Relaxed structures: Pnma SrH2(011) on Pmn21 Cu2CdSiSe4(010)

1 cell of SrH2(011) on 1 of Cu2CdSiSe4(010), with [100] along [001]; the film is strained by +3.8% and −3.0% in the plane and +0.4% along its normal. The learned potential PET-MAD placed the film on the substrate, for up to three pairs of terminations. DFT then relaxed up to 6 Å on each side of the interface, with the rest of the substrate held and the rest of the film rigid, and the same atoms of each slab alone.

The interface (8 Cd, 16 Cu, 48 H, 32 Se, 8 Si and 24 Sr atoms), relaxed in r2SCAN+rVV10:
136
Lattice="6.5564 0 0 0 7.9889 0 0 0 60.48" pbc="T T F"
Se 5.717 2.194 7.321
Se 5.72 5.81 7.326
Se 2.246 3.993 8.149
Cu 3.556 2.037 8.158
Cu 3.555 5.947 8.164
Si 6.499 4 8.476
Cd 6.414 0.011 8.661
Se 2.561 -0.001 8.759
Cd 3.244 3.994 10.655
Se 5.91 3.996 10.712
Si 3.233 0.001 10.943
Se 5.517 0 11.144
Cu 0 2.005 11.895
Cu 0 5.984 11.895
Se 2.387 1.82 12.024
Se 2.387 6.169 12.024
Se 5.665 2.175 14.148
Se 5.665 5.814 14.148
Cu 3.278 1.989 14.277
Cu 3.278 6 14.277
Se 2.24 3.994 15.069
Si 6.504 3.994 15.269
Cd 6.533 0 15.44
Se 2.626 0 15.462
Cd 3.255 3.994 17.506
Se 5.904 3.994 17.484
Si 3.226 0 17.677
Se 5.519 0 17.877
Cu 0 2.005 18.669
Cu 0 5.984 18.669
Se 2.387 1.82 18.798
Se 2.387 6.169 18.798
Se 5.665 2.175 20.922
Se 5.665 5.814 20.922
Cu 3.278 1.989 21.051
Cu 3.278 6 21.051
Se 2.24 3.994 21.843
Si 6.504 3.994 22.043
Se 2.626 0 22.237
Cd 6.533 0 22.215
Cd 3.255 3.994 24.28
Se 5.904 3.994 24.259
Si 3.226 0 24.452
Se 5.519 0 24.652
Cu 0 2.005 25.444
Cu 0 5.984 25.444
Se 2.387 1.82 25.573
Se 2.387 6.169 25.573
Se 5.665 2.175 27.697
Se 5.665 5.814 27.697
Cu 3.282 1.98 27.825
Cu 3.28 6.017 27.827
Se 2.244 3.997 28.597
Si 6.5 3.997 28.826
Cd 6.545 0.004 28.949
Se 2.629 0.006 29.025
Se 5.933 3.943 31.04
Cd 3.241 3.953 31.009
Si 3.244 7.957 31.233
Se 5.559 7.909 31.397
Cu 0.006 1.956 32.307
Se 2.472 1.786 32.436
Cu 6.503 5.88 32.409
Se 2.434 6.134 32.386
H 5.949 2.263 33.71
H 5.942 5.687 33.883
H 2.034 3.978 34.462
Sr 4.738 7.887 34.536
H 0.516 0.03 34.588
Sr 4.401 3.884 34.563
Sr 1.327 6.052 35.527
Sr 1.042 2.099 35.551
H 3.794 5.93 35.591
H 5.058 1.906 35.725
H 2.705 0.349 36.445
H 6.252 4.31 36.478
H 3.004 3.469 37.04
H 5.892 7.418 37.03
H 1.891 5.865 37.849
H 0.438 1.867 37.859
Sr 4.519 1.603 37.99
Sr 4.352 5.608 37.953
Sr 1.071 3.899 38.944
Sr 1.247 7.886 38.941
H 5.168 3.644 39.067
H 3.702 7.62 39.068
H 2.617 2.088 39.901
H 6.254 6.082 39.903
H 5.894 1.148 40.406
H 2.976 5.148 40.408
H 0.445 3.601 41.248
H 1.867 7.595 41.25
Sr 4.524 3.34 41.365
Sr 4.345 7.334 41.366
Sr 1.245 1.628 42.348
Sr 1.068 5.623 42.346
H 3.722 1.368 42.464
H 5.146 5.362 42.464
H 2.617 3.818 43.305
H 6.254 7.812 43.306
H 5.894 2.878 43.81
H 2.976 6.878 43.812
H 1.867 1.336 44.653
H 0.445 5.331 44.651
Sr 4.345 1.076 44.769
Sr 4.524 5.07 44.768
Sr 1.068 7.353 45.749
Sr 1.245 3.359 45.751
H 3.722 3.098 45.867
H 5.146 7.093 45.867
H 6.254 1.553 46.71
H 2.617 5.549 46.708
H 2.976 0.62 47.215
H 5.894 4.609 47.213
H 1.867 3.067 48.056
H 0.445 7.061 48.054
Sr 4.345 2.806 48.172
Sr 4.524 6.8 48.172
Sr 1.011 1.103 49.177
Sr 1.301 5.098 49.179
H 5.1 0.853 49.283
H 3.769 4.847 49.284
H 6.331 3.298 50.119
H 2.537 7.293 50.119
H 2.867 2.393 50.528
H 6.005 6.384 50.531
H 0.24 0.808 51.514
H 2.074 4.805 51.519
Sr 4.358 0.686 51.613
Sr 4.513 4.678 51.614
Sr 0.977 2.871 52.486
Sr 1.338 6.866 52.487
H 5.136 2.644 52.702
H 3.738 6.639 52.703
H 2.328 1.023 53.176
H 6.544 5.014 53.177

The strained slab of Pnma SrH2(011) alone (48 H and 24 Sr atoms), relaxed in r2SCAN+rVV10:
72
Lattice="6.5564 0 0 0 7.9889 0 0 0 33.6" pbc="T T F"
H 3.254 1.699 7.204
H 5.625 5.693 7.203
H 0.47 0.077 7.627
H 1.855 4.071 7.626
Sr 4.264 3.839 7.897
Sr 4.617 7.834 7.898
H 5.358 1.921 8.838
Sr 1.245 2.032 8.754
H 3.523 5.914 8.838
Sr 1.08 6.026 8.753
H 2.737 0.326 9.842
H 6.144 4.32 9.843
H 3.048 3.425 10.216
H 5.832 7.419 10.215
H 0.499 1.863 11.067
H 1.825 5.857 11.067
Sr 4.595 1.636 11.198
Sr 4.285 5.631 11.197
Sr 1.039 3.909 12.186
Sr 1.285 7.903 12.187
H 5.142 3.673 12.316
H 3.738 7.666 12.316
H 2.622 2.141 13.142
H 6.259 6.134 13.144
H 5.899 1.2 13.647
H 2.981 5.2 13.649
H 0.45 3.653 14.488
H 1.872 7.648 14.49
Sr 4.529 3.392 14.606
Sr 4.349 7.387 14.606
Sr 1.25 1.681 15.588
Sr 1.073 5.676 15.586
H 3.727 1.421 15.704
H 5.15 5.415 15.705
H 2.622 3.871 16.545
H 6.259 7.865 16.547
H 5.899 2.931 17.05
H 2.981 6.931 17.052
H 1.872 1.389 17.894
H 0.45 5.384 17.892
Sr 4.349 1.128 18.01
Sr 4.529 5.123 18.009
Sr 1.25 3.411 18.992
Sr 1.073 7.406 18.99
H 3.727 3.151 19.108
H 5.15 7.145 19.108
H 2.622 5.601 19.948
H 6.259 1.606 19.95
H 2.981 0.672 20.455
H 5.899 4.661 20.454
H 1.872 3.119 21.297
H 0.45 7.114 21.295
Sr 4.349 2.859 21.413
Sr 4.529 6.853 21.412
Sr 1.016 1.155 22.418
Sr 1.306 5.15 22.419
H 5.105 0.905 22.524
H 3.773 4.899 22.524
H 6.336 3.351 23.36
H 2.542 7.346 23.36
H 2.872 2.446 23.769
H 6.01 6.437 23.771
H 0.244 0.861 24.755
H 2.079 4.857 24.759
Sr 4.363 0.739 24.853
Sr 4.518 4.731 24.855
Sr 0.982 2.923 25.727
Sr 1.343 6.918 25.727
H 5.141 2.696 25.943
H 3.743 6.692 25.944
H 2.333 1.076 26.416
H 6.549 5.067 26.418
